Relaxed structures from a DFT study of an adlayer of CH on Mo/N-terminated β-Mo2N(001)

They can include metastable forms and reference structures, such as a clean host or a free molecule. Learned potentials proposed many of the starting structures, and made any amorphous part.

A slab (C7H7Mo72N36), relaxed in rev-vdW-DF2 with the first 72 atoms held:
122
Lattice="12.0037 0 0 -3.0009 9.0027 0 0 0 27.5" pbc="T T F"
Mo 1.511 1.5 6
Mo 7.512 1.5 6
Mo -1.49 4.501 6
Mo 4.511 4.501 6
Mo 1.51 7.502 6
Mo 7.512 7.502 6
N 0.01 0 6.094
N 6.012 0 6.094
N 3.011 3.001 6.094
N 9.013 3.001 6.094
N 0.01 6.002 6.094
N 6.012 6.002 6.094
Mo 4.511 1.5 6.189
Mo 10.513 1.5 6.189
Mo 1.511 4.501 6.189
Mo 7.512 4.501 6.189
Mo -1.49 7.502 6.189
Mo 4.511 7.502 6.189
Mo 3.011 0 7.997
Mo 9.013 0 7.997
Mo 0.01 3.001 7.997
Mo 6.012 3.001 7.997
Mo 3.011 6.002 7.997
Mo 9.013 6.002 7.997
N 1.511 1.5 8.091
N 7.512 1.5 8.091
N -1.49 4.501 8.091
N 4.511 4.501 8.091
N 1.51 7.502 8.091
N 7.512 7.502 8.091
Mo 0.01 0 8.185
Mo 6.012 0 8.185
Mo 3.011 3.001 8.185
Mo 9.013 3.001 8.185
Mo 0.01 6.002 8.185
Mo 6.012 6.002 8.185
Mo 4.511 1.5 9.993
Mo 10.513 1.5 9.993
Mo 1.511 4.501 9.993
Mo 7.512 4.501 9.993
Mo -1.49 7.502 9.993
Mo 4.511 7.502 9.993
N 3.011 0 10.088
N 9.013 0 10.088
N 0.01 3.001 10.088
N 6.012 3.001 10.088
N 3.011 6.002 10.088
N 9.013 6.002 10.088
Mo 1.511 1.5 10.182
Mo 7.512 1.5 10.182
Mo -1.49 4.501 10.182
Mo 4.511 4.501 10.182
Mo 1.51 7.502 10.182
Mo 7.512 7.502 10.182
Mo 0.01 0 11.99
Mo 6.012 0 11.99
Mo 3.011 3.001 11.99
Mo 9.013 3.001 11.99
Mo 0.01 6.002 11.99
Mo 6.012 6.002 11.99
N 4.511 1.5 12.084
N 10.513 1.5 12.084
N 1.511 4.501 12.084
N 7.512 4.501 12.084
N -1.49 7.502 12.084
N 4.511 7.502 12.084
Mo 3.011 0 12.178
Mo 9.013 0 12.178
Mo 0.01 3.001 12.178
Mo 6.012 3.001 12.178
Mo 3.011 6.002 12.178
Mo 9.013 6.002 12.178
N 6.014 0.001 14.088
Mo 1.505 1.491 14.143
N 2.99 3.002 14.088
N 9.019 3.009 14.131
N 0.007 6.013 14.073
N 6.006 5.984 14.081
Mo -1.573 7.45 14.146
Mo 7.523 7.472 14.137
N 9.002 8.995 14.07
Mo 4.548 1.533 14.158
Mo 7.453 1.527 14.178
Mo 10.558 1.546 14.153
Mo 1.461 4.476 14.226
Mo 4.522 4.488 14.2
Mo 7.518 4.492 14.214
Mo 4.452 7.449 14.16
Mo 1.548 7.484 14.156
Mo -1.45 4.49 14.298
Mo 0.104 0.02 16.092
Mo 6.052 0.02 16.111
Mo 3.029 0.055 16.15
Mo 3.186 2.895 16.104
Mo 5.824 6.13 16.103
Mo 9.156 6.242 16.138
Mo -0.081 6.271 16.081
Mo 5.948 8.897 16.135
Mo 9.13 2.715 16.162
Mo -0.167 2.874 16.232
Mo 5.919 2.87 16.158
Mo 3.111 6.143 16.16
N 1.486 1.6 16.336
C 7.547 4.497 16.342
N 1.541 7.533 16.33
N 7.495 7.465 16.271
N 7.497 1.497 16.395
N 4.526 4.496 16.371
C 1.533 4.554 16.374
N -1.394 4.737 16.539
C 10.467 1.214 16.892
C 4.486 1.428 17.01
C -1.44 7.677 17.028
C 4.5 7.562 17.061
H 7.615 4.648 17.442
C 10.406 3.78 17.525
H 1.365 4.368 17.463
H 10.389 0.999 17.992
H 4.463 1.305 18.121
H -1.353 7.794 18.137
H 4.504 7.657 18.174
H 10.377 4.092 18.578

A slab (C8H8Mo72N36), relaxed in rev-vdW-DF2 with the first 72 atoms held:
124
Lattice="12.0037 0 0 -3.0009 9.0027 0 0 0 27.5" pbc="T T F"
Mo 1.511 1.5 6
Mo 7.512 1.5 6
Mo -1.49 4.501 6
Mo 4.511 4.501 6
Mo 1.51 7.502 6
Mo 7.512 7.502 6
N 0.01 0 6.094
N 6.012 0 6.094
N 3.011 3.001 6.094
N 9.013 3.001 6.094
N 0.01 6.002 6.094
N 6.012 6.002 6.094
Mo 4.511 1.5 6.189
Mo 10.513 1.5 6.189
Mo 1.511 4.501 6.189
Mo 7.512 4.501 6.189
Mo -1.49 7.502 6.189
Mo 4.511 7.502 6.189
Mo 3.011 0 7.997
Mo 9.013 0 7.997
Mo 0.01 3.001 7.997
Mo 6.012 3.001 7.997
Mo 3.011 6.002 7.997
Mo 9.013 6.002 7.997
N 1.511 1.5 8.091
N 7.512 1.5 8.091
N -1.49 4.501 8.091
N 4.511 4.501 8.091
N 1.51 7.502 8.091
N 7.512 7.502 8.091
Mo 0.01 0 8.185
Mo 6.012 0 8.185
Mo 3.011 3.001 8.185
Mo 9.013 3.001 8.185
Mo 0.01 6.002 8.185
Mo 6.012 6.002 8.185
Mo 4.511 1.5 9.993
Mo 10.513 1.5 9.993
Mo 1.511 4.501 9.993
Mo 7.512 4.501 9.993
Mo -1.49 7.502 9.993
Mo 4.511 7.502 9.993
N 3.011 0 10.088
N 9.013 0 10.088
N 0.01 3.001 10.088
N 6.012 3.001 10.088
N 3.011 6.002 10.088
N 9.013 6.002 10.088
Mo 1.511 1.5 10.182
Mo 7.512 1.5 10.182
Mo -1.49 4.501 10.182
Mo 4.511 4.501 10.182
Mo 1.51 7.502 10.182
Mo 7.512 7.502 10.182
Mo 0.01 0 11.99
Mo 6.012 0 11.99
Mo 3.011 3.001 11.99
Mo 9.013 3.001 11.99
Mo 0.01 6.002 11.99
Mo 6.012 6.002 11.99
N 4.511 1.5 12.084
N 10.513 1.5 12.084
N 1.511 4.501 12.084
N 7.512 4.501 12.084
N -1.49 7.502 12.084
N 4.511 7.502 12.084
Mo 3.011 0 12.178
Mo 9.013 0 12.178
Mo 0.01 3.001 12.178
Mo 6.012 3.001 12.178
Mo 3.011 6.002 12.178
Mo 9.013 6.002 12.178
N 6.022 0.005 14.047
N 11.996 0.013 14.066
Mo 1.455 1.509 14.143
Mo 4.506 1.506 14.146
Mo 7.519 1.487 14.08
N 3.019 2.996 14.14
N 9.016 3.038 14.064
N 0.024 5.993 14.087
N 6.014 6.002 14.069
Mo 1.496 7.518 14.117
Mo 4.52 7.521 14.141
Mo 7.497 7.548 14.095
Mo 10.545 1.554 14.22
Mo 1.49 4.429 14.211
Mo -1.471 4.505 14.217
Mo 7.465 4.494 14.23
Mo -1.492 7.429 14.163
Mo 4.567 4.467 14.28
Mo 6.022 0.008 16.057
Mo 9.079 3.059 16.112
Mo 3.153 6.238 16.082
Mo 5.92 6.268 16.075
Mo -2.802 8.831 16.069
Mo 0.027 8.912 16.138
Mo 5.874 8.969 16.096
N 7.466 1.554 16.216
Mo 3.119 2.68 16.167
Mo 5.822 2.824 16.228
Mo -0.082 3.125 16.153
Mo -0.069 5.992 16.189
Mo 9.07 5.979 16.196
N 1.486 7.45 16.233
N 1.434 1.495 16.328
N 7.563 7.538 16.256
C 1.69 4.531 16.369
C 7.417 4.53 16.446
C 10.472 1.473 16.541
N 4.587 4.74 16.492
C 4.467 1.214 17.049
C -1.442 7.461 17.009
C 4.486 7.628 17.092
C 4.41 3.783 17.481
H 7.088 4.402 17.51
N -0.695 4.574 17.5
H 1.838 4.57 17.468
C 9.938 4.561 17.477
H 10.63 1.047 17.569
H -1.431 7.53 18.125
H 4.399 1.17 18.162
H 4.499 7.623 18.206
H 9.406 3.936 18.26
H 4.381 4.085 18.537

A slab (C8H8Mo72N36), relaxed in rev-vdW-DF2 with the first 72 atoms held:
124
Lattice="12.0037 0 0 -3.0009 9.0027 0 0 0 27.5" pbc="T T F"
Mo 1.511 1.5 6
Mo 7.512 1.5 6
Mo -1.49 4.501 6
Mo 4.511 4.501 6
Mo 1.51 7.502 6
Mo 7.512 7.502 6
N 0.01 0 6.094
N 6.012 0 6.094
N 3.011 3.001 6.094
N 9.013 3.001 6.094
N 0.01 6.002 6.094
N 6.012 6.002 6.094
Mo 4.511 1.5 6.189
Mo 10.513 1.5 6.189
Mo 1.511 4.501 6.189
Mo 7.512 4.501 6.189
Mo -1.49 7.502 6.189
Mo 4.511 7.502 6.189
Mo 3.011 0 7.997
Mo 9.013 0 7.997
Mo 0.01 3.001 7.997
Mo 6.012 3.001 7.997
Mo 3.011 6.002 7.997
Mo 9.013 6.002 7.997
N 1.511 1.5 8.091
N 7.512 1.5 8.091
N -1.49 4.501 8.091
N 4.511 4.501 8.091
N 1.51 7.502 8.091
N 7.512 7.502 8.091
Mo 0.01 0 8.185
Mo 6.012 0 8.185
Mo 3.011 3.001 8.185
Mo 9.013 3.001 8.185
Mo 0.01 6.002 8.185
Mo 6.012 6.002 8.185
Mo 4.511 1.5 9.993
Mo 10.513 1.5 9.993
Mo 1.511 4.501 9.993
Mo 7.512 4.501 9.993
Mo -1.49 7.502 9.993
Mo 4.511 7.502 9.993
N 3.011 0 10.088
N 9.013 0 10.088
N 0.01 3.001 10.088
N 6.012 3.001 10.088
N 3.011 6.002 10.088
N 9.013 6.002 10.088
Mo 1.511 1.5 10.182
Mo 7.512 1.5 10.182
Mo -1.49 4.501 10.182
Mo 4.511 4.501 10.182
Mo 1.51 7.502 10.182
Mo 7.512 7.502 10.182
Mo 0.01 0 11.99
Mo 6.012 0 11.99
Mo 3.011 3.001 11.99
Mo 9.013 3.001 11.99
Mo 0.01 6.002 11.99
Mo 6.012 6.002 11.99
N 4.511 1.5 12.084
N 10.513 1.5 12.084
N 1.511 4.501 12.084
N 7.512 4.501 12.084
N -1.49 7.502 12.084
N 4.511 7.502 12.084
Mo 3.011 0 12.178
Mo 9.013 0 12.178
Mo 0.01 3.001 12.178
Mo 6.012 3.001 12.178
Mo 3.011 6.002 12.178
Mo 9.013 6.002 12.178
N 6.008 6.018 14.039
N 0.009 0.001 14.112
Mo 1.549 1.494 14.082
Mo 7.537 1.473 14.071
N 3.036 3 14.076
N 8.991 3.012 14.056
Mo 4.515 4.495 14.098
Mo 10.504 4.486 14.139
N 0.019 5.995 14.083
N 3.027 8.986 14.065
Mo 10.53 1.486 14.159
Mo 4.555 1.553 14.187
Mo 1.537 4.55 14.184
Mo 7.463 4.497 14.237
Mo -1.506 7.516 14.152
Mo 1.523 7.495 14.173
Mo 4.501 7.434 14.255
Mo 7.534 7.514 14.251
Mo 5.857 0.054 16.08
Mo 9.17 2.847 16.075
Mo -0.107 2.899 16.079
Mo 3.015 3.168 16.115
Mo -0.142 6.169 16.096
Mo -0.065 8.98 16.106
Mo 0.025 0.062 16.157
Mo 9.213 0.072 16.158
N 7.582 1.414 16.23
N 1.542 1.578 16.197
Mo 5.656 5.494 16.222
Mo 2.929 5.893 16.175
Mo 9.097 6.209 16.158
N 7.081 7.011 16.231
Mo 5.98 2.8 16.26
N 10.446 4.572 16.289
C 7.573 4.403 16.43
N 1.511 7.455 16.351
C 4.474 7.494 16.459
C 1.314 4.477 16.554
C 4.393 1.468 16.786
C 10.568 1.548 17.108
C -1.43 7.609 17.063
C 7.711 7.728 17.232
N 3.99 4.589 17.363
H 7.93 4.634 17.47
H 4.881 7.626 17.498
H 0.975 4.358 17.623
H 3.991 1.326 17.832
C 5.23 4.182 17.82
H 10.587 1.503 18.219
H -1.449 7.629 18.176
H 7.491 7.506 18.29
H 5.5 4.295 18.881

A slab (C8H8Mo72N36), relaxed in rev-vdW-DF2 with the first 72 atoms held:
124
Lattice="12.0037 0 0 -3.0009 9.0027 0 0 0 27.5" pbc="T T F"
Mo 1.511 1.5 6
Mo 7.512 1.5 6
Mo -1.49 4.501 6
Mo 4.511 4.501 6
Mo 1.51 7.502 6
Mo 7.512 7.502 6
N 0.01 0 6.094
N 6.012 0 6.094
N 3.011 3.001 6.094
N 9.013 3.001 6.094
N 0.01 6.002 6.094
N 6.012 6.002 6.094
Mo 4.511 1.5 6.189
Mo 10.513 1.5 6.189
Mo 1.511 4.501 6.189
Mo 7.512 4.501 6.189
Mo -1.49 7.502 6.189
Mo 4.511 7.502 6.189
Mo 3.011 0 7.997
Mo 9.013 0 7.997
Mo 0.01 3.001 7.997
Mo 6.012 3.001 7.997
Mo 3.011 6.002 7.997
Mo 9.013 6.002 7.997
N 1.511 1.5 8.091
N 7.512 1.5 8.091
N -1.49 4.501 8.091
N 4.511 4.501 8.091
N 1.51 7.502 8.091
N 7.512 7.502 8.091
Mo 0.01 0 8.185
Mo 6.012 0 8.185
Mo 3.011 3.001 8.185
Mo 9.013 3.001 8.185
Mo 0.01 6.002 8.185
Mo 6.012 6.002 8.185
Mo 4.511 1.5 9.993
Mo 10.513 1.5 9.993
Mo 1.511 4.501 9.993
Mo 7.512 4.501 9.993
Mo -1.49 7.502 9.993
Mo 4.511 7.502 9.993
N 3.011 0 10.088
N 9.013 0 10.088
N 0.01 3.001 10.088
N 6.012 3.001 10.088
N 3.011 6.002 10.088
N 9.013 6.002 10.088
Mo 1.511 1.5 10.182
Mo 7.512 1.5 10.182
Mo -1.49 4.501 10.182
Mo 4.511 4.501 10.182
Mo 1.51 7.502 10.182
Mo 7.512 7.502 10.182
Mo 0.01 0 11.99
Mo 6.012 0 11.99
Mo 3.011 3.001 11.99
Mo 9.013 3.001 11.99
Mo 0.01 6.002 11.99
Mo 6.012 6.002 11.99
N 4.511 1.5 12.084
N 10.513 1.5 12.084
N 1.511 4.501 12.084
N 7.512 4.501 12.084
N -1.49 7.502 12.084
N 4.511 7.502 12.084
Mo 3.011 0 12.178
Mo 9.013 0 12.178
Mo 0.01 3.001 12.178
Mo 6.012 3.001 12.178
Mo 3.011 6.002 12.178
Mo 9.013 6.002 12.178
N 0.017 0 14.048
N 3.003 8.999 14.043
Mo 1.525 1.478 14.072
Mo 7.488 1.496 14.085
N 3.022 3.019 14.075
N 9.021 3.007 14.144
N 0.022 5.982 14.079
N 6.008 5.985 14.102
Mo -1.478 7.518 14.144
Mo 1.505 7.52 14.12
Mo 7.513 7.499 14.138
Mo 4.539 1.517 14.171
Mo 10.539 1.544 14.152
Mo 4.529 4.494 14.242
Mo 7.515 4.49 14.219
Mo 4.493 7.423 14.157
Mo -1.437 4.472 14.293
Mo 1.528 4.521 14.266
Mo 3.181 8.875 16.041
Mo 2.988 3.064 16.123
Mo 5.886 3.08 16.082
Mo 9.106 6.22 16.107
Mo -0.097 6.26 16.091
Mo -0.145 8.931 16.09
Mo 6.047 8.969 16.079
Mo 9 8.993 16.059
N 1.465 1.535 16.224
Mo 9.108 2.699 16.179
Mo 5.879 6.036 16.216
Mo 3.162 6.059 16.246
N 7.441 1.518 16.268
Mo -0.157 2.816 16.254
N 1.547 7.538 16.274
N 7.482 7.481 16.258
C 7.583 4.541 16.431
C 4.454 1.4 16.45
C 1.488 4.529 16.532
N -1.431 4.733 16.5
C 4.577 7.633 17
C 10.472 1.238 17.068
C -1.534 7.61 17.099
H 4.547 1.136 17.534
C 4.547 3.806 17.508
C 10.411 3.779 17.492
H 7.817 4.475 17.518
N 4.54 5.175 17.485
H 1.052 4.695 17.552
H 4.583 7.654 18.112
H 10.437 1.206 18.181
H -1.551 7.585 18.213
H 4.202 3.281 18.428
H 10.403 4.082 18.548

A slab (C10H10Mo72N36), relaxed in rev-vdW-DF2 with the first 72 atoms held:
128
Lattice="12.0037 0 0 -3.0009 9.0027 0 0 0 27.5" pbc="T T F"
Mo 1.511 1.5 6
Mo 7.512 1.5 6
Mo -1.49 4.501 6
Mo 4.511 4.501 6
Mo 1.51 7.502 6
Mo 7.512 7.502 6
N 0.01 0 6.094
N 6.012 0 6.094
N 3.011 3.001 6.094
N 9.013 3.001 6.094
N 0.01 6.002 6.094
N 6.012 6.002 6.094
Mo 4.511 1.5 6.189
Mo 10.513 1.5 6.189
Mo 1.511 4.501 6.189
Mo 7.512 4.501 6.189
Mo -1.49 7.502 6.189
Mo 4.511 7.502 6.189
Mo 3.011 0 7.997
Mo 9.013 0 7.997
Mo 0.01 3.001 7.997
Mo 6.012 3.001 7.997
Mo 3.011 6.002 7.997
Mo 9.013 6.002 7.997
N 1.511 1.5 8.091
N 7.512 1.5 8.091
N -1.49 4.501 8.091
N 4.511 4.501 8.091
N 1.51 7.502 8.091
N 7.512 7.502 8.091
Mo 0.01 0 8.185
Mo 6.012 0 8.185
Mo 3.011 3.001 8.185
Mo 9.013 3.001 8.185
Mo 0.01 6.002 8.185
Mo 6.012 6.002 8.185
Mo 4.511 1.5 9.993
Mo 10.513 1.5 9.993
Mo 1.511 4.501 9.993
Mo 7.512 4.501 9.993
Mo -1.49 7.502 9.993
Mo 4.511 7.502 9.993
N 3.011 0 10.088
N 9.013 0 10.088
N 0.01 3.001 10.088
N 6.012 3.001 10.088
N 3.011 6.002 10.088
N 9.013 6.002 10.088
Mo 1.511 1.5 10.182
Mo 7.512 1.5 10.182
Mo -1.49 4.501 10.182
Mo 4.511 4.501 10.182
Mo 1.51 7.502 10.182
Mo 7.512 7.502 10.182
Mo 0.01 0 11.99
Mo 6.012 0 11.99
Mo 3.011 3.001 11.99
Mo 9.013 3.001 11.99
Mo 0.01 6.002 11.99
Mo 6.012 6.002 11.99
N 4.511 1.5 12.084
N 10.513 1.5 12.084
N 1.511 4.501 12.084
N 7.512 4.501 12.084
N -1.49 7.502 12.084
N 4.511 7.502 12.084
Mo 3.011 0 12.178
Mo 9.013 0 12.178
Mo 0.01 3.001 12.178
Mo 6.012 3.001 12.178
Mo 3.011 6.002 12.178
Mo 9.013 6.002 12.178
Mo 1.539 1.504 14.035
N 0.016 6.014 14.04
Mo 1.502 7.529 14.045
N 5.989 0.029 14.062
Mo 7.509 1.464 14.093
N 2.983 3.029 14.069
N 9.025 3.014 14.073
Mo -1.419 4.461 14.121
Mo 4.52 4.511 14.077
N 6.003 5.987 14.114
Mo 7.529 7.46 14.094
N -2.995 8.999 14.134
Mo 10.548 1.513 14.21
Mo 4.53 1.595 14.218
Mo 1.497 4.519 14.223
Mo -1.495 7.546 14.152
Mo 4.494 7.465 14.169
Mo 7.484 4.455 14.26
Mo 2.847 0.024 16.148
N 1.813 2.012 16.128
Mo 9.009 2.839 16.108
Mo -0.148 2.915 16.129
Mo 9.161 6.156 16.144
Mo -0.052 6.284 16.053
Mo 5.809 8.839 16.056
Mo 3.157 8.988 16.08
Mo 6.101 3.011 16.214
Mo 3.42 3.404 16.16
Mo 5.623 5.788 16.209
Mo 2.987 6.25 16.234
N 7.132 7.228 16.218
N 1.475 7.663 16.225
Mo -2.796 8.832 16.177
C 4.484 1.516 16.445
N 7.506 1.515 16.446
C 1.5 4.664 16.373
C 10.421 1.202 16.471
C 7.653 4.542 16.452
N -1.295 4.711 16.495
C -1.375 7.507 17.145
C 4.453 7.583 17.134
C 1.332 1.314 17.235
C 7.99 7.49 17.293
H 1.259 4.25 17.389
N 4.006 4.944 17.424
H 4.242 1.102 17.476
C 10.431 3.743 17.467
H 7.691 5.054 17.454
H 10.382 1.053 17.57
C 5.012 4.088 17.741
H 1.66 1.615 18.243
H 4.469 7.559 18.243
H 7.611 7.407 18.324
H -1.453 7.493 18.25
H 10.419 4.043 18.524
H 5.151 3.897 18.825

A slab (C10H10Mo72N36), relaxed in rev-vdW-DF2 with the first 72 atoms held:
128
Lattice="12.0037 0 0 -3.0009 9.0027 0 0 0 27.5" pbc="T T F"
Mo 1.511 1.5 6
Mo 7.512 1.5 6
Mo -1.49 4.501 6
Mo 4.511 4.501 6
Mo 1.51 7.502 6
Mo 7.512 7.502 6
N 0.01 0 6.094
N 6.012 0 6.094
N 3.011 3.001 6.094
N 9.013 3.001 6.094
N 0.01 6.002 6.094
N 6.012 6.002 6.094
Mo 4.511 1.5 6.189
Mo 10.513 1.5 6.189
Mo 1.511 4.501 6.189
Mo 7.512 4.501 6.189
Mo -1.49 7.502 6.189
Mo 4.511 7.502 6.189
Mo 3.011 0 7.997
Mo 9.013 0 7.997
Mo 0.01 3.001 7.997
Mo 6.012 3.001 7.997
Mo 3.011 6.002 7.997
Mo 9.013 6.002 7.997
N 1.511 1.5 8.091
N 7.512 1.5 8.091
N -1.49 4.501 8.091
N 4.511 4.501 8.091
N 1.51 7.502 8.091
N 7.512 7.502 8.091
Mo 0.01 0 8.185
Mo 6.012 0 8.185
Mo 3.011 3.001 8.185
Mo 9.013 3.001 8.185
Mo 0.01 6.002 8.185
Mo 6.012 6.002 8.185
Mo 4.511 1.5 9.993
Mo 10.513 1.5 9.993
Mo 1.511 4.501 9.993
Mo 7.512 4.501 9.993
Mo -1.49 7.502 9.993
Mo 4.511 7.502 9.993
N 3.011 0 10.088
N 9.013 0 10.088
N 0.01 3.001 10.088
N 6.012 3.001 10.088
N 3.011 6.002 10.088
N 9.013 6.002 10.088
Mo 1.511 1.5 10.182
Mo 7.512 1.5 10.182
Mo -1.49 4.501 10.182
Mo 4.511 4.501 10.182
Mo 1.51 7.502 10.182
Mo 7.512 7.502 10.182
Mo 0.01 0 11.99
Mo 6.012 0 11.99
Mo 3.011 3.001 11.99
Mo 9.013 3.001 11.99
Mo 0.01 6.002 11.99
Mo 6.012 6.002 11.99
N 4.511 1.5 12.084
N 10.513 1.5 12.084
N 1.511 4.501 12.084
N 7.512 4.501 12.084
N -1.49 7.502 12.084
N 4.511 7.502 12.084
Mo 3.011 0 12.178
Mo 9.013 0 12.178
Mo 0.01 3.001 12.178
Mo 6.012 3.001 12.178
Mo 3.011 6.002 12.178
Mo 9.013 6.002 12.178
Mo 1.493 1.519 13.979
Mo 7.523 1.506 13.974
N 0.019 6.026 14.039
N 6.01 6.005 14.017
N 0.019 0.008 14.053
N 3.014 3.018 14.118
N 9.006 3.029 14.1
Mo 7.514 7.515 14.053
N 3.041 9 14.087
Mo 4.551 1.488 14.165
Mo 10.512 1.53 14.164
Mo -1.489 4.491 14.173
Mo 7.492 4.524 14.236
Mo 4.5 7.422 14.205
Mo -1.517 7.481 14.202
Mo 1.542 7.534 14.19
Mo 1.546 4.55 14.251
Mo 4.497 4.499 14.264
Mo 11.887 0.039 16.073
Mo 9.154 0.104 16.099
N 1.46 1.478 16.142
N 7.526 1.52 16.088
Mo 3.138 2.699 16.14
Mo 0.118 6.094 16.061
Mo 8.784 6.146 16.134
Mo 2.871 6.243 16.137
Mo 5.96 0.071 16.185
Mo 9.196 2.843 16.191
Mo -0.086 2.873 16.208
Mo 5.861 2.853 16.175
Mo 6.294 6.194 16.165
Mo 0.025 8.951 16.167
C 7.481 4.35 16.412
N -1.568 4.759 16.362
N 4.569 4.933 16.402
C 4.622 7.647 16.43
C 1.529 4.471 16.481
C -1.537 7.572 16.517
N 7.539 7.706 17.039
C 4.478 1.317 17.091
C 10.538 1.401 17.076
C 4.441 3.917 17.333
C 10.542 3.908 17.453
H 7.452 4.019 17.487
H 1.794 4.25 17.544
H -1.748 7.16 17.546
H 4.655 7.402 17.517
C 0.954 7.572 17.459
N 2.315 7.659 17.518
C 7.531 6.625 17.875
H 4.477 1.321 18.202
H 10.582 1.331 18.184
H 0.448 6.947 18.254
H 4.444 4.162 18.406
H 10.466 4.309 18.472
H 7.626 6.676 18.968

A slab (C10H10Mo72N36), relaxed in rev-vdW-DF2 with the first 72 atoms held:
128
Lattice="12.0037 0 0 -3.0009 9.0027 0 0 0 27.5" pbc="T T F"
Mo 1.511 1.5 6
Mo 7.512 1.5 6
Mo -1.49 4.501 6
Mo 4.511 4.501 6
Mo 1.51 7.502 6
Mo 7.512 7.502 6
N 0.01 0 6.094
N 6.012 0 6.094
N 3.011 3.001 6.094
N 9.013 3.001 6.094
N 0.01 6.002 6.094
N 6.012 6.002 6.094
Mo 4.511 1.5 6.189
Mo 10.513 1.5 6.189
Mo 1.511 4.501 6.189
Mo 7.512 4.501 6.189
Mo -1.49 7.502 6.189
Mo 4.511 7.502 6.189
Mo 3.011 0 7.997
Mo 9.013 0 7.997
Mo 0.01 3.001 7.997
Mo 6.012 3.001 7.997
Mo 3.011 6.002 7.997
Mo 9.013 6.002 7.997
N 1.511 1.5 8.091
N 7.512 1.5 8.091
N -1.49 4.501 8.091
N 4.511 4.501 8.091
N 1.51 7.502 8.091
N 7.512 7.502 8.091
Mo 0.01 0 8.185
Mo 6.012 0 8.185
Mo 3.011 3.001 8.185
Mo 9.013 3.001 8.185
Mo 0.01 6.002 8.185
Mo 6.012 6.002 8.185
Mo 4.511 1.5 9.993
Mo 10.513 1.5 9.993
Mo 1.511 4.501 9.993
Mo 7.512 4.501 9.993
Mo -1.49 7.502 9.993
Mo 4.511 7.502 9.993
N 3.011 0 10.088
N 9.013 0 10.088
N 0.01 3.001 10.088
N 6.012 3.001 10.088
N 3.011 6.002 10.088
N 9.013 6.002 10.088
Mo 1.511 1.5 10.182
Mo 7.512 1.5 10.182
Mo -1.49 4.501 10.182
Mo 4.511 4.501 10.182
Mo 1.51 7.502 10.182
Mo 7.512 7.502 10.182
Mo 0.01 0 11.99
Mo 6.012 0 11.99
Mo 3.011 3.001 11.99
Mo 9.013 3.001 11.99
Mo 0.01 6.002 11.99
Mo 6.012 6.002 11.99
N 4.511 1.5 12.084
N 10.513 1.5 12.084
N 1.511 4.501 12.084
N 7.512 4.501 12.084
N -1.49 7.502 12.084
N 4.511 7.502 12.084
Mo 3.011 0 12.178
Mo 9.013 0 12.178
Mo 0.01 3.001 12.178
Mo 6.012 3.001 12.178
Mo 3.011 6.002 12.178
Mo 9.013 6.002 12.178
Mo 7.474 1.496 14.032
Mo 1.525 7.527 14.025
Mo 7.515 7.455 14.025
N 5.992 0.03 14.082
N 2.978 3.007 14.078
N 9.008 2.993 14.104
Mo 4.468 4.557 14.068
N 0.003 5.996 14.059
N 5.981 5.975 14.082
N 8.999 8.99 14.106
Mo 1.51 1.477 14.185
Mo 10.548 1.501 14.191
Mo 1.517 4.521 14.214
Mo 7.537 4.491 14.218
Mo -1.495 7.526 14.15
Mo 4.491 7.478 14.165
Mo 4.522 1.574 14.251
Mo -1.472 4.489 14.3
Mo 6.241 0.05 16.121
Mo 9.054 2.658 16.132
Mo -0.136 2.977 16.127
Mo 5.804 5.907 16.148
Mo 3.063 6.197 16.149
Mo 9.151 6.171 16.055
Mo -0.062 6.274 16.074
N 7.428 7.4 16.132
Mo -2.874 8.844 16.145
Mo 5.952 8.867 16.111
Mo -0.128 8.997 16.141
N 1.825 2.055 16.209
Mo 6.165 3.014 16.166
Mo 3.469 3.384 16.16
N 1.519 7.641 16.156
C 7.668 4.601 16.37
C 1.513 4.664 16.391
C 4.547 1.496 16.476
N -1.317 4.741 16.573
C 10.534 1.238 16.654
C 4.536 7.524 17.006
C -1.485 7.508 17.113
N 7.77 1.08 17.236
C 1.417 1.201 17.225
N 4.104 4.995 17.35
H 1.365 4.276 17.431
H 7.943 4.843 17.429
H 4.268 1.106 17.505
C 10.387 3.732 17.476
C 7.439 2.296 17.704
C 5.094 4.156 17.699
H 10.617 1.172 17.764
H 4.539 7.553 18.116
H -1.489 7.525 18.225
H 1.587 1.476 18.279
H 10.424 3.961 18.553
H 7.767 2.614 18.709
H 5.255 4.018 18.785
